Relaxed structures from a DFT study of the ligand transfer F* + BCl3 → Cl* + BFCl2, which hands Cl to a top Y atom (originally bonded to 8 F) on YF3(010)

They can include metastable forms and reference structures, such as a clean host or a free molecule. Learned potentials proposed many of the starting structures, and made any amorphous part.

A slab (108 F and 36 Y atoms), relaxed in r2SCAN+rVV10 with the first 36 atoms held:
144
Lattice="13.0249 0 0 4.3416 12.7437 0 0 0 25" pbc="T T F"
F 1.567 1.014 6
F 5.909 1.014 6
F 10.25 1.014 6
F 4.946 4.2 6
F 9.287 4.2 6
F 13.629 4.2 6
F 5.909 7.386 6
F 10.25 7.386 6
F 14.592 7.386 6
F 4.946 10.572 6
F 9.287 10.572 6
F 13.629 10.572 6
F 3.89 0.137 7.216
F 8.231 0.137 7.216
F 12.573 0.137 7.216
F 2.623 3.323 7.216
F 6.965 3.323 7.216
F 11.306 3.323 7.216
F 3.889 6.509 7.216
F 8.231 6.509 7.216
F 12.573 6.509 7.216
F 6.965 9.695 7.216
F 11.306 9.695 7.216
F 15.648 9.695 7.216
Y 4.694 2.387 7.258
Y 9.035 2.386 7.258
Y 13.377 2.387 7.258
Y 6.161 5.572 7.258
Y 10.502 5.572 7.258
Y 14.844 5.572 7.258
Y 4.694 8.758 7.258
Y 9.035 8.758 7.258
Y 13.377 8.758 7.258
Y 6.161 11.944 7.258
Y 10.502 11.944 7.258
Y 14.844 11.944 7.258
F 1.62 1.057 8.571
F 5.961 1.058 8.571
F 10.303 1.057 8.571
F 4.893 4.243 8.572
F 9.234 4.244 8.572
F 13.576 4.243 8.571
F 5.961 7.429 8.572
F 10.303 7.429 8.571
F 14.645 7.429 8.571
F 4.893 10.615 8.571
F 9.235 10.615 8.572
F 13.576 10.615 8.571
F 3.821 2.141 9.391
F 8.162 2.142 9.391
F 12.503 2.141 9.391
F 2.692 5.328 9.391
F 7.034 5.328 9.391
F 11.376 5.327 9.391
F 3.82 8.514 9.391
F 8.162 8.513 9.391
F 12.503 8.513 9.391
F 7.034 11.699 9.391
F 11.376 11.699 9.391
F 15.717 11.699 9.391
Y 2.461 0.832 10.685
Y 6.803 0.832 10.685
Y 11.144 0.833 10.685
F 1.795 3.046 10.685
F 6.136 3.046 10.685
F 10.477 3.046 10.685
Y 4.05 4.018 10.685
Y 8.392 4.018 10.685
Y 12.734 4.018 10.685
F 4.718 6.232 10.685
F 9.06 6.232 10.685
F 13.402 6.232 10.685
Y 2.462 7.204 10.685
Y 6.803 7.204 10.685
Y 11.145 7.204 10.685
F 6.136 9.419 10.685
F 10.478 9.418 10.685
F 14.819 9.418 10.685
Y 4.051 10.391 10.685
Y 8.392 10.39 10.685
Y 12.734 10.39 10.685
F 4.719 12.604 10.685
F 9.061 12.604 10.685
F 13.401 12.604 10.685
F 3.821 2.141 11.979
F 8.162 2.142 11.979
F 12.503 2.141 11.979
F 2.692 5.327 11.979
F 7.034 5.328 11.98
F 11.376 5.328 11.979
F 3.82 8.514 11.979
F 8.162 8.513 11.979
F 12.504 8.513 11.98
F 7.034 11.699 11.979
F 11.376 11.699 11.979
F 15.717 11.7 11.979
F 1.619 1.057 12.799
F 5.961 1.057 12.799
F 10.302 1.058 12.799
F 4.893 4.243 12.799
F 9.235 4.243 12.799
F 13.576 4.243 12.799
F 5.961 7.43 12.799
F 10.303 7.429 12.799
F 14.645 7.429 12.798
F 4.893 10.616 12.799
F 9.235 10.615 12.799
F 13.576 10.615 12.799
Y 4.694 2.386 14.113
Y 9.034 2.387 14.112
Y 13.376 2.386 14.113
Y 6.159 5.573 14.112
Y 10.503 5.573 14.112
Y 14.844 5.572 14.113
Y 4.694 8.759 14.112
Y 9.034 8.757 14.112
Y 13.378 8.758 14.112
Y 6.161 11.945 14.113
Y 10.503 11.943 14.113
Y 14.843 11.945 14.113
F 3.889 0.137 14.154
F 8.232 0.136 14.154
F 12.572 0.139 14.155
F 2.624 3.323 14.154
F 6.964 3.322 14.154
F 11.307 3.323 14.154
F 3.891 6.508 14.153
F 8.23 6.51 14.154
F 12.574 6.509 14.154
F 6.964 9.695 14.154
F 11.308 9.695 14.154
F 15.647 9.694 14.154
F 1.567 1.015 15.37
F 5.908 1.013 15.371
F 10.249 1.015 15.371
F 4.946 4.2 15.371
F 9.287 4.2 15.371
F 13.629 4.2 15.37
F 5.908 7.387 15.37
F 10.25 7.386 15.37
F 14.593 7.386 15.37
F 4.945 10.574 15.37
F 9.287 10.571 15.37
F 13.63 10.572 15.371

A slab (1 B, 3 Cl, 108 F and 36 Y atoms), relaxed in r2SCAN+rVV10 with the first 36 atoms held:
148
Lattice="13.0249 0 0 4.3416 12.7437 0 0 0 25" pbc="T T F"
F 1.567 1.014 6
F 5.909 1.014 6
F 10.25 1.014 6
F 4.946 4.2 6
F 9.287 4.2 6
F 13.629 4.2 6
F 5.909 7.386 6
F 10.25 7.386 6
F 14.592 7.386 6
F 4.946 10.572 6
F 9.287 10.572 6
F 13.629 10.572 6
F 3.89 0.137 7.216
F 8.231 0.137 7.216
F 12.573 0.137 7.216
F 2.623 3.323 7.216
F 6.965 3.323 7.216
F 11.306 3.323 7.216
F 3.889 6.509 7.216
F 8.231 6.509 7.216
F 12.573 6.509 7.216
F 6.965 9.695 7.216
F 11.306 9.695 7.216
F 15.648 9.695 7.216
Y 4.694 2.387 7.258
Y 9.035 2.386 7.258
Y 13.377 2.387 7.258
Y 6.161 5.572 7.258
Y 10.502 5.572 7.258
Y 14.844 5.572 7.258
Y 4.694 8.758 7.258
Y 9.035 8.758 7.258
Y 13.377 8.758 7.258
Y 6.161 11.944 7.258
Y 10.502 11.944 7.258
Y 14.844 11.944 7.258
F 1.622 1.062 8.569
F 5.963 1.056 8.569
F 10.303 1.058 8.57
F 4.896 4.246 8.571
F 9.234 4.245 8.571
F 13.575 4.247 8.571
F 5.959 7.425 8.571
F 10.3 7.427 8.581
F 14.64 7.431 8.572
F 4.896 10.611 8.571
F 9.232 10.616 8.566
F 13.578 10.609 8.576
F 3.823 2.146 9.387
F 8.162 2.143 9.385
F 12.507 2.142 9.389
F 2.696 5.335 9.391
F 7.039 5.329 9.399
F 11.372 5.333 9.405
F 3.821 8.51 9.392
F 8.153 8.513 9.383
F 12.496 8.508 9.405
F 7.029 11.703 9.379
F 11.373 11.688 9.39
F 15.722 11.7 9.385
Y 2.461 0.841 10.679
Y 6.803 0.825 10.676
Y 11.145 0.833 10.678
F 10.479 3.048 10.677
F 1.796 3.052 10.681
F 6.142 3.053 10.682
Y 4.055 4.025 10.684
Y 8.397 4.017 10.685
Y 12.736 4.02 10.684
F 4.73 6.232 10.69
F 9.069 6.235 10.701
F 13.397 6.234 10.692
Y 6.798 7.201 10.679
Y 11.141 7.205 10.718
Y 15.472 7.211 10.693
F 6.142 9.419 10.688
F 10.461 9.408 10.7
F 14.821 9.419 10.687
Y 4.05 10.39 10.682
Y 8.382 10.401 10.658
Y 12.736 10.378 10.704
F 4.721 12.606 10.68
F 9.054 12.606 10.669
F 13.401 12.598 10.682
F 3.83 2.146 11.966
F 8.16 2.13 11.961
F 12.503 2.146 11.978
F 2.691 5.332 11.97
F 7.068 5.342 12.004
F 11.379 5.316 12.003
F 3.829 8.506 11.976
F 8.188 8.507 11.954
F 12.484 8.51 12.005
F 7.02 11.703 11.962
F 11.367 11.691 11.973
F 15.713 11.698 11.963
F 5.957 1.046 12.783
F 1.628 1.066 12.788
F 10.304 1.06 12.785
F 9.256 4.216 12.797
F 13.575 4.25 12.797
F 4.904 4.259 12.789
F 6.001 7.445 12.806
F 14.633 7.44 12.804
F 4.878 10.618 12.794
F 9.201 10.642 12.772
F 13.575 10.599 12.812
F 10.309 7.39 12.912
Y 8.97 8.809 14.043
F 3.889 0.139 14.146
F 8.216 0.131 14.124
F 12.587 0.145 14.139
Y 8.99 2.34 14.098
Y 4.705 2.393 14.099
Y 13.398 2.388 14.108
F 2.646 3.322 14.129
F 6.936 3.299 14.107
Y 10.549 5.466 14.15
Y 6.182 5.578 14.125
Y 14.87 5.574 14.103
F 3.934 6.49 14.116
Y 4.675 8.752 14.11
F 6.943 9.705 14.106
F 11.262 9.709 14.11
Y 10.497 11.942 14.107
Y 14.861 11.943 14.095
Y 6.153 11.953 14.102
F 11.314 3.306 14.178
F 12.567 6.53 14.171
Y 13.369 8.762 14.197
F 15.649 9.699 14.161
F 8.295 6.543 14.257
F 9.188 4.144 15.32
F 14.703 7.372 15.338
F 9.244 10.563 15.34
F 1.579 1.018 15.363
F 5.917 1.013 15.356
F 10.234 1.002 15.353
F 4.964 4.206 15.363
F 13.678 4.183 15.355
F 5.916 7.401 15.363
F 4.952 10.572 15.36
F 13.653 10.641 15.364
F 10.276 7.517 15.518
B 10.824 7.397 16.901
Cl 11.372 5.623 16.957
Cl 12.252 8.56 16.954
Cl 9.515 7.806 18.053

A slab (1 B, 3 Cl, 108 F and 36 Y atoms), relaxed in r2SCAN+rVV10 with the first 36 atoms held:
148
Lattice="13.0249 0 0 4.3416 12.7437 0 0 0 25" pbc="T T F"
F 1.567 1.014 6
F 5.909 1.014 6
F 10.25 1.014 6
F 4.946 4.2 6
F 9.287 4.2 6
F 13.629 4.2 6
F 5.909 7.386 6
F 10.25 7.386 6
F 14.592 7.386 6
F 4.946 10.572 6
F 9.287 10.572 6
F 13.629 10.572 6
F 3.89 0.137 7.216
F 8.231 0.137 7.216
F 12.573 0.137 7.216
F 2.623 3.323 7.216
F 6.965 3.323 7.216
F 11.306 3.323 7.216
F 3.889 6.509 7.216
F 8.231 6.509 7.216
F 12.573 6.509 7.216
F 6.965 9.695 7.216
F 11.306 9.695 7.216
F 15.648 9.695 7.216
Y 4.694 2.387 7.258
Y 9.035 2.386 7.258
Y 13.377 2.387 7.258
Y 6.161 5.572 7.258
Y 10.502 5.572 7.258
Y 14.844 5.572 7.258
Y 4.694 8.758 7.258
Y 9.035 8.758 7.258
Y 13.377 8.758 7.258
Y 6.161 11.944 7.258
Y 10.502 11.944 7.258
Y 14.844 11.944 7.258
F 1.616 1.063 8.572
F 5.963 1.061 8.567
F 10.304 1.06 8.572
F 4.899 4.244 8.574
F 9.239 4.243 8.583
F 13.579 4.241 8.573
F 5.963 7.422 8.575
F 10.304 7.427 8.569
F 14.64 7.423 8.574
F 4.895 10.613 8.568
F 9.229 10.616 8.567
F 13.577 10.616 8.57
F 3.821 2.149 9.393
F 12.493 2.15 9.402
F 8.163 2.154 9.397
F 2.696 5.326 9.395
F 7.042 5.319 9.408
F 11.381 5.323 9.389
F 3.822 8.507 9.381
F 8.165 8.504 9.39
F 12.506 8.515 9.382
F 7.026 11.705 9.387
F 11.374 11.698 9.381
F 15.722 11.697 9.38
Y 2.458 0.842 10.688
Y 6.8 0.831 10.671
Y 11.148 0.822 10.681
F 1.783 3.047 10.693
F 10.459 3.05 10.725
F 6.149 3.051 10.696
Y 4.067 4.024 10.696
Y 8.402 4.025 10.718
Y 12.736 4.018 10.691
F 4.724 6.23 10.689
F 9.073 6.222 10.698
F 13.39 6.228 10.699
Y 2.465 7.202 10.687
Y 6.805 7.193 10.7
Y 11.154 7.208 10.669
F 6.145 9.415 10.68
F 10.481 9.421 10.674
F 14.828 9.412 10.675
Y 4.059 10.382 10.674
Y 8.384 10.391 10.673
Y 12.737 10.391 10.683
F 4.71 12.617 10.681
F 9.057 12.607 10.674
F 13.404 12.603 10.668
F 3.824 2.149 11.974
F 8.18 2.131 11.973
F 12.463 2.158 12.01
F 2.688 5.318 11.979
F 7.073 5.324 12.011
F 11.326 5.303 11.975
F 3.85 8.499 11.96
F 8.168 8.514 11.971
F 12.521 8.509 11.961
F 7.025 11.714 11.97
F 11.377 11.705 11.961
F 15.725 11.673 11.954
F 10.301 0.991 12.787
F 1.604 1.085 12.794
F 5.971 1.066 12.782
F 4.911 4.263 12.804
F 13.539 4.253 12.812
F 5.999 7.403 12.821
F 14.667 7.429 12.797
F 10.33 7.461 12.763
F 4.892 10.618 12.78
F 9.22 10.632 12.774
F 13.595 10.6 12.787
F 9.184 4.225 13.042
F 8.226 0.079 14.134
F 12.593 0.128 14.115
F 3.878 0.152 14.142
Y 8.989 2.218 14.093
Y 4.685 2.395 14.105
Y 13.336 2.398 14.135
F 2.593 3.315 14.133
F 6.955 3.304 14.147
Y 14.878 5.564 14.116
Y 10.576 5.656 14.104
F 12.603 6.513 14.084
Y 13.368 8.749 14.107
Y 4.719 8.753 14.097
Y 9.033 8.787 14.091
F 15.661 9.65 14.132
F 6.96 9.722 14.134
F 11.321 9.762 14.1
Y 10.482 11.948 14.098
Y 14.908 11.864 14.107
Y 6.147 11.964 14.101
Y 6.205 5.556 14.204
F 3.905 6.523 14.173
F 8.339 6.504 14.168
F 11.167 3.315 14.277
F 10.289 0.902 15.337
F 5.919 1.019 15.344
F 4.861 4.194 15.344
F 10.378 7.539 15.282
F 4.919 10.59 15.342
F 1.541 1.033 15.365
F 13.606 4.219 15.356
F 5.936 7.437 15.365
F 14.568 7.367 15.367
F 13.664 10.535 15.368
F 9.276 10.583 15.353
F 8.72 3.065 16.18
Cl 10.484 4.947 16.828
Cl 7.429 5.295 16.884
B 8.818 4.082 17.175
Cl 8.797 3.396 18.821

A slab (1 Cl, 107 F and 36 Y atoms), relaxed in r2SCAN+rVV10 with the first 36 atoms held:
144
Lattice="13.0249 0 0 4.3416 12.7437 0 0 0 25" pbc="T T F"
F 1.567 1.014 6
F 5.909 1.014 6
F 10.25 1.014 6
F 4.946 4.2 6
F 9.287 4.2 6
F 13.629 4.2 6
F 5.909 7.386 6
F 10.25 7.386 6
F 14.592 7.386 6
F 4.946 10.572 6
F 9.287 10.572 6
F 13.629 10.572 6
F 3.89 0.137 7.216
F 8.231 0.137 7.216
F 12.573 0.137 7.216
F 2.623 3.323 7.216
F 6.965 3.323 7.216
F 11.306 3.323 7.216
F 3.889 6.509 7.216
F 8.231 6.509 7.216
F 12.573 6.509 7.216
F 6.965 9.695 7.216
F 11.306 9.695 7.216
F 15.648 9.695 7.216
Y 4.694 2.387 7.258
Y 9.035 2.386 7.258
Y 13.377 2.387 7.258
Y 6.161 5.572 7.258
Y 10.502 5.572 7.258
Y 14.844 5.572 7.258
Y 4.694 8.758 7.258
Y 9.035 8.758 7.258
Y 13.377 8.758 7.258
Y 6.161 11.944 7.258
Y 10.502 11.944 7.258
Y 14.844 11.944 7.258
F 1.622 1.059 8.57
F 5.961 1.058 8.569
F 10.301 1.056 8.571
F 4.895 4.246 8.572
F 9.235 4.245 8.573
F 13.576 4.244 8.57
F 5.961 7.428 8.572
F 10.3 7.429 8.577
F 14.64 7.429 8.574
F 4.896 10.613 8.573
F 9.233 10.614 8.571
F 13.574 10.613 8.572
F 3.825 2.145 9.391
F 8.16 2.143 9.387
F 12.503 2.138 9.387
F 2.692 5.332 9.393
F 7.038 5.33 9.397
F 11.377 5.332 9.39
F 3.821 8.512 9.391
F 8.159 8.512 9.388
F 12.497 8.511 9.397
F 7.032 11.702 9.386
F 11.372 11.695 9.389
F 15.719 11.697 9.388
Y 2.463 0.837 10.682
Y 6.802 0.832 10.678
Y 11.143 0.826 10.685
F 1.796 3.047 10.675
F 10.476 3.04 10.679
F 6.14 3.055 10.687
Y 4.052 4.026 10.687
Y 8.394 4.015 10.686
Y 12.735 4.012 10.679
F 4.724 6.234 10.688
F 9.066 6.235 10.698
F 13.396 6.23 10.697
Y 2.455 7.21 10.691
Y 6.803 7.203 10.687
Y 11.139 7.202 10.699
F 6.144 9.418 10.691
F 10.469 9.412 10.696
F 14.818 9.419 10.679
Y 4.053 10.39 10.685
Y 8.384 10.392 10.676
Y 12.732 10.386 10.689
F 4.717 12.604 10.683
F 9.054 12.608 10.681
F 13.399 12.598 10.68
F 8.164 2.131 11.97
F 12.5 2.132 11.974
F 3.818 2.157 11.979
F 2.69 5.336 11.98
F 7.055 5.337 11.994
F 11.358 5.307 11.966
F 3.828 8.512 11.976
F 8.185 8.501 11.974
F 12.493 8.505 11.983
F 7.021 11.702 11.969
F 11.367 11.705 11.97
F 15.712 11.69 11.975
F 10.299 1.04 12.798
F 1.622 1.06 12.795
F 5.959 1.074 12.788
F 9.233 4.22 12.802
F 13.585 4.221 12.785
F 4.9 4.266 12.801
F 5.975 7.43 12.807
F 14.653 7.456 12.807
F 4.886 10.615 12.801
F 9.204 10.637 12.783
F 13.575 10.593 12.801
F 10.332 7.414 12.89
F 8.221 0.125 14.146
F 12.574 0.128 14.15
F 3.884 0.163 14.139
Y 4.696 2.406 14.11
Y 9.016 2.352 14.11
Y 13.384 2.377 14.109
F 6.964 3.324 14.143
F 11.31 3.298 14.139
Y 10.539 5.495 14.108
Y 6.188 5.58 14.126
Y 14.836 5.576 14.106
F 12.611 6.442 14.06
Y 13.327 8.739 14.136
Y 4.683 8.756 14.115
Y 9.014 8.799 14.101
F 6.959 9.698 14.132
F 11.274 9.753 14.09
Y 6.161 11.945 14.109
Y 14.843 11.921 14.112
Y 10.486 11.963 14.098
F 2.627 3.33 14.163
F 3.883 6.522 14.167
F 8.294 6.526 14.209
F 15.646 9.691 14.176
F 9.248 10.614 15.347
F 1.567 1.009 15.37
F 5.913 1.034 15.362
F 10.241 0.991 15.366
F 4.964 4.217 15.371
F 9.288 4.154 15.363
F 13.614 4.193 15.358
F 5.923 7.394 15.367
F 14.547 7.374 15.378
F 4.956 10.567 15.371
F 13.605 10.56 15.366
Cl 10.502 7.472 15.984
